Relaxed structures: Mg0.3125Zn0.6875O/Mg0.375Zn0.625O on GaN(0001)

Each layer is strained to the substrate's lattice, and an alloy is one quasirandom cell.

A superlattice of the two layers (17 Mg, 48 O and 31 Zn atoms), relaxed in r2SCAN:
96
Lattice="6.364 0 0 -3.182 5.5114 0 0 0 31.5721" pbc="T T T"
O 0.001 3.675 0.634
O 1.578 0.912 0.661
O 4.794 0.911 0.668
O 3.186 3.692 0.658
Zn 3.183 1.839 1.295
Mg 0.007 1.857 1.302
Mg -1.575 4.587 1.295
Mg 1.581 4.582 1.293
O 1.586 4.611 3.25
O -0.021 1.831 3.259
O 3.189 1.833 3.272
O -1.591 4.594 3.252
Zn 1.583 0.924 3.938
Mg 4.766 0.916 3.94
Zn 0.006 3.675 3.941
Zn 3.171 3.68 3.934
O 1.578 0.929 5.91
O 4.789 0.93 5.893
O 0.002 3.663 5.911
O 3.179 3.678 5.906
Mg -0.002 1.839 6.581
Zn 3.187 1.829 6.574
Zn -1.585 4.598 6.574
Zn 1.584 4.607 6.581
O 0 1.838 8.535
O 3.183 1.836 8.546
O -1.589 4.594 8.548
O 1.59 4.596 8.552
Zn 1.59 0.923 9.231
Zn 4.775 0.925 9.236
Zn 0 3.67 9.236
Zn 3.183 3.672 9.226
O 1.578 0.91 11.197
O 4.791 0.909 11.205
O 0.001 3.672 11.202
O 3.185 3.688 11.194
Mg 0.006 1.846 11.84
Zn 3.181 1.838 11.836
Mg -1.582 4.587 11.832
Mg 1.586 4.582 11.832
O -0.022 1.827 13.799
O 3.188 1.831 13.812
O -1.592 4.59 13.79
O 1.585 4.605 13.789
Zn 1.584 0.92 14.479
Mg 4.764 0.911 14.478
Zn 0.005 3.671 14.483
Zn 3.171 3.677 14.476
O 1.58 0.922 16.448
O 4.784 0.921 16.431
O 3.178 3.673 16.448
O 0.001 3.655 16.458
Mg -0.004 1.825 17.112
Zn 3.187 1.825 17.115
Zn -1.588 4.594 17.114
Zn 1.584 4.602 17.126
O 3.179 1.834 19.085
O -0.005 1.85 19.064
O -1.585 4.589 19.085
O 1.572 4.586 19.098
Mg -0.012 3.667 19.744
Zn 1.574 0.919 19.753
Zn 4.782 0.922 19.759
Zn 3.181 3.679 19.75
O 1.587 0.917 21.724
O 4.774 0.904 21.729
O 0.011 3.679 21.695
O 3.169 3.681 21.723
Zn 3.187 1.841 22.389
Zn -0.008 1.853 22.395
Zn -1.582 4.577 22.387
Mg 1.581 4.586 22.378
O 1.607 4.597 24.33
O 0 1.821 24.365
O 3.184 1.836 24.358
O -1.6 4.594 24.356
Mg 1.603 0.917 24.982
Mg 4.763 0.912 24.989
Zn 0.01 3.679 25.007
Mg 3.18 3.666 24.989
O 1.579 0.927 26.94
O 4.789 0.925 26.943
O 3.182 3.674 26.944
O 0.003 3.659 26.983
Mg 0.002 1.825 27.63
Zn 3.184 1.827 27.622
Zn -1.592 4.604 27.628
Zn 1.596 4.603 27.635
O 3.185 1.836 29.59
O 0.002 1.856 29.582
O -1.579 4.591 29.599
O 1.582 4.592 29.604
Zn 1.584 0.923 30.267
Zn 4.785 0.924 30.271
Mg 0.001 3.676 30.254
Zn 3.184 3.678 30.263

A superlattice of the two layers (15 Mg, 48 O and 33 Zn atoms), relaxed in r2SCAN:
96
Lattice="6.364 0 0 -3.182 5.5114 0 0 0 31.5721" pbc="T T T"
O 1.587 4.609 0.636
O -0.016 1.833 0.664
O 3.19 1.832 0.656
O -1.591 4.592 0.654
Zn 1.59 0.925 1.322
Mg 4.765 0.914 1.318
Zn 0.011 3.678 1.331
Zn 3.167 3.676 1.315
O 1.58 0.929 3.29
O 4.792 0.93 3.269
O 0.004 3.662 3.295
O 3.181 3.677 3.284
Zn 3.191 1.828 3.945
Zn -1.584 4.599 3.947
Mg 0 1.838 3.957
Zn 1.587 4.609 3.953
O 0.001 1.838 5.907
O 3.185 1.836 5.914
O -1.589 4.595 5.918
O 1.591 4.597 5.922
Zn 1.592 0.924 6.597
Zn 4.776 0.925 6.605
Zn 0.001 3.671 6.601
Zn 3.184 3.671 6.591
O 1.58 0.911 8.562
O 4.792 0.91 8.572
O 0.002 3.673 8.566
O 3.186 3.689 8.558
Mg 0.007 1.848 9.204
Zn 3.182 1.839 9.201
Mg -1.581 4.589 9.196
Mg 1.587 4.583 9.196
O -0.021 1.829 11.163
O 3.189 1.833 11.177
O -1.591 4.592 11.153
O 1.586 4.608 11.153
Zn 1.584 0.922 11.839
Mg 4.766 0.914 11.842
Zn 0.005 3.673 11.847
Zn 3.172 3.679 11.837
O 1.581 0.925 13.809
O 4.787 0.925 13.794
O 0.002 3.657 13.82
O 3.179 3.675 13.809
Mg -0.001 1.827 14.478
Zn 3.188 1.827 14.477
Zn -1.587 4.598 14.478
Zn 1.587 4.605 14.487
O 3.18 1.835 16.45
O -0.003 1.851 16.431
O -1.584 4.59 16.451
O 1.574 4.587 16.461
Zn 1.576 0.919 17.124
Zn 4.783 0.922 17.126
Mg -0.01 3.668 17.113
Zn 3.182 3.679 17.12
O 1.587 0.918 19.095
O 4.774 0.905 19.096
O 0.01 3.677 19.064
O 3.169 3.68 19.092
Mg 1.581 4.586 19.744
Zn 3.187 1.841 19.761
Zn -0.009 1.851 19.769
Zn -1.583 4.577 19.757
O -0.001 1.82 21.737
O 3.184 1.836 21.73
O -1.6 4.593 21.725
O 1.607 4.598 21.695
Mg 1.603 0.916 22.353
Mg 4.763 0.911 22.361
Zn 0.011 3.68 22.373
Mg 3.178 3.667 22.36
O 1.578 0.926 24.307
O 4.786 0.921 24.314
O 0.003 3.659 24.346
O 3.179 3.674 24.313
Mg 0 1.825 24.994
Zn 3.182 1.827 24.991
Zn -1.593 4.602 24.993
Zn 1.593 4.601 25.011
O -0.005 1.854 26.942
O 3.18 1.835 26.957
O -1.584 4.59 26.959
O 1.574 4.588 26.977
Zn 1.575 0.921 27.625
Zn 4.783 0.924 27.635
Mg -0.011 3.669 27.624
Zn 3.183 3.679 27.624
O 1.587 0.919 29.591
O 4.776 0.903 29.604
O 0.013 3.681 29.574
O 3.173 3.68 29.593
Zn 3.185 1.841 30.259
Zn -0.004 1.852 30.269
Zn -1.584 4.582 30.26
Mg 1.589 4.584 30.256
